Relaxed surfaces of BaNiO2 (Cmcm)

Miller indices refer to the conventional cell with roughly a = 5.7 Å, b = 9.2 Å, c = 4.8 Å. A slab's termination, or an adsorbate's site, needn't be the most stable one. Unless it was free, the lattice is the bulk crystal's, which may come from another functional.

A (010) slab (6 Ba, 6 Ni and 12 O atoms), relaxed in r2SCAN+U:
24
Lattice="4.7493 0 0 0 5.7301 0 0 0 27.8807" pbc="T T F"
Ba 1.187 0 8.042
O 3.562 1.589 8.61
O 3.562 4.141 8.61
Ni 2.382 2.865 9.3
Ni 4.742 2.865 9.3
O 1.187 1.586 10.044
O 1.187 4.144 10.044
Ba 3.562 0 10.781
Ba 1.187 2.865 12.498
O 3.562 1.263 13.211
O 3.562 4.467 13.211
Ni 0 0 13.94
Ni 2.375 0 13.94
O 1.187 1.263 14.67
O 1.187 4.467 14.67
Ba 3.562 2.865 15.383
Ba 1.187 0 17.1
O 3.562 1.586 17.837
O 3.562 4.144 17.837
Ni 0.007 2.865 18.581
Ni 2.368 2.865 18.581
O 1.187 1.589 19.27
O 1.187 4.141 19.27
Ba 3.562 0 19.838

A (110) slab (6 Ba, 6 Ni and 12 O atoms), relaxed in r2SCAN+U:
24
Lattice="4.7493 0 0 0 5.432 0 0 0 28.9011" pbc="T T F"
O 3.562 0.025 8.146
Ba 3.562 2.593 8.091
O 1.187 1.353 8.908
Ni 0.007 5.431 9.557
Ni 2.368 5.431 9.557
O 3.562 4.096 10.221
O 1.187 5.392 11.039
Ba 1.187 2.704 11.303
Ba 3.562 5.142 12.742
O 3.562 2.457 12.99
O 1.187 3.714 13.792
Ni 0 2.41 14.451
Ni 2.375 2.41 14.451
O 3.562 1.106 15.109
O 1.187 2.362 15.911
Ba 1.187 5.11 16.159
Ba 3.562 2.116 17.598
O 3.562 4.859 17.862
O 1.187 0.724 18.68
Ni 2.381 4.821 19.344
Ni 4.743 4.821 19.344
O 3.562 3.466 19.993
Ba 1.187 2.227 20.81
O 1.187 4.795 20.755

A (111) slab (16 Ba, 16 Ni and 32 O atoms), relaxed in r2SCAN+U with the first 22 atoms held:
64
Lattice="7.2155 0 0 -3.6283 10.2402 0 0 0 29.3982" pbc="T T F"
O 0.505 4.569 12.948
O -1.309 9.689 12.948
Ni 3.126 1.108 13.324
Ni 1.312 6.228 13.324
O 3.933 2.767 13.701
O 2.119 7.887 13.701
Ba -1.519 4.906 14.699
Ba -3.333 10.026 14.699
O -0.77 2.319 14.854
O -2.585 7.439 14.854
Ni 4.689 1.661 15.024
Ni 2.875 6.782 15.024
O 2.933 1.004 15.194
O 1.119 6.124 15.194
Ba 1.868 3.537 15.349
Ba 0.053 8.657 15.349
O 5.446 0.556 16.347
O 3.631 5.676 16.347
Ni 6.252 2.215 16.724
Ni 4.438 7.335 16.724
O -0.157 3.874 17.1
O -1.971 8.994 17.1
O 0.135 0.005 8.033
O 2.226 4.003 8.131
Ni 3.94 4.475 8.136
O -1.684 5.449 8.112
Ba -2.065 8.016 8.136
O 0.314 8.962 8.246
Ni 2.054 9.413 8.168
Ba 2.418 1.538 8.382
Ba 0.972 6.152 8.677
O 2.819 8.517 9.535
O 4.532 3.637 9.591
Ni 3.559 10.231 9.898
Ni 5.322 5.268 9.967
O 0.833 1.624 10.306
O -0.996 6.882 10.372
Ba 0.752 8.95 11.258
Ba 2.623 3.798 11.415
O 1.5 6.323 11.447
O 3.319 1.215 11.454
Ni 1.569 0.535 11.609
Ni -0.26 5.696 11.653
Ba 5.953 2.448 11.786
O 5.196 5.068 11.842
O 3.378 10.139 11.773
Ba 4.152 7.579 12.024
Ba 3.338 0.848 18.038
Ba 1.577 5.961 18.134
O 2.377 3.393 18.188
Ni 0.59 2.768 18.44
O 0.494 8.528 18.511
O 6.034 2.114 18.559
Ba 5.001 4.594 18.624
O 4.177 7.252 18.573
Ni -1.298 7.942 18.556
Ba 3.216 9.909 18.896
O 1.419 1.697 19.706
O -0.728 6.819 19.909
Ni 2.364 3.271 19.993
Ni 0.744 7.937 20.222
O 3.103 4.848 20.419
O 2.262 8.573 20.858
Ba 4.065 6.937 21.218

A (131) slab (20 Ba, 20 Ni and 40 O atoms), relaxed in r2SCAN+U with the first 32 atoms held:
80
Lattice="7.4424 0 0 -1.6499 14.3363 0 0 0 27.571" pbc="T T F"
Ni 2.206 4.37 11.933
Ni 1.381 11.538 11.933
Ba 0.758 1.354 12.608
O 5.448 2.408 12.614
O 3.932 4.763 12.573
Ba -0.067 8.522 12.608
O 4.623 9.577 12.614
O 3.108 11.931 12.573
Ni 3.721 2.971 13.11
Ni 2.896 10.139 13.11
O 3.51 1.179 13.648
O 1.995 3.534 13.607
Ba 6.685 4.588 13.613
O 2.685 8.348 13.648
O 1.17 10.702 13.607
Ba 5.86 11.757 13.613
Ni 5.237 1.572 14.288
Ni 4.412 8.74 14.288
O 6.963 1.965 14.927
O 6.138 9.133 14.927
Ba 2.964 5.724 14.963
O 0.211 6.779 14.968
Ba 2.139 12.892 14.963
O -0.614 13.947 14.968
Ni 6.752 0.173 15.465
Ni 5.927 7.341 15.465
O 5.025 0.736 15.961
Ba 2.273 1.79 15.967
O 5.716 5.55 16.002
O 4.2 7.904 15.961
Ba 1.448 8.959 15.967
O 4.891 12.718 16.002
O 0.032 1.262 8.063
Ba 1.503 14.019 8.154
Ni 5.673 1.497 8.258
O 3.981 2.067 8.538
O 3.285 9.811 8.46
Ni 4.377 8.416 8.557
O 6.08 8.906 8.768
Ba 1.658 3.016 8.976
Ba 0.898 9.875 9.017
O 3.968 14.205 8.999
O 4.903 6.727 9.121
Ni 7.37 0.182 9.58
Ni 6.46 7.399 9.833
O 1.719 0.418 10.14
Ba 5.112 4.317 10.171
Ba 4.562 11.127 10.216
O 1.585 12.394 10.241
O 2.444 5.175 10.29
O 0.869 7.639 10.323
Ni 0.7 5.775 10.717
Ni -0.151 12.953 10.698
O 0.503 3.957 11.233
O 5.566 13.502 11.177
O 6.448 6.236 11.324
Ba 3.503 7.319 11.28
O -0.325 11.17 11.277
Ba 4.621 0.091 11.449
Ni -0.76 13.002 16.626
Ni -0.004 5.977 16.666
Ba 5.138 10.297 17.182
O 0.991 13.27 17.242
O 1.721 6.397 17.339
Ba 6.134 2.965 17.452
O 3.247 4.024 17.527
O 2.641 11.078 17.669
Ni 1.503 4.605 17.967
Ni 0.821 11.536 17.956
Ba 4.312 6.329 18.201
O -0.933 12.037 18.173
O 1.228 2.833 18.319
Ba 3.331 13.721 18.299
O -0.261 5.255 18.357
O 0.715 9.69 18.492
Ni 3.037 2.591 18.664
Ni 2.511 9.617 18.797
O 4.556 1.763 19.022
Ba 0.767 7.315 19.618
O 3.078 8.15 19.612
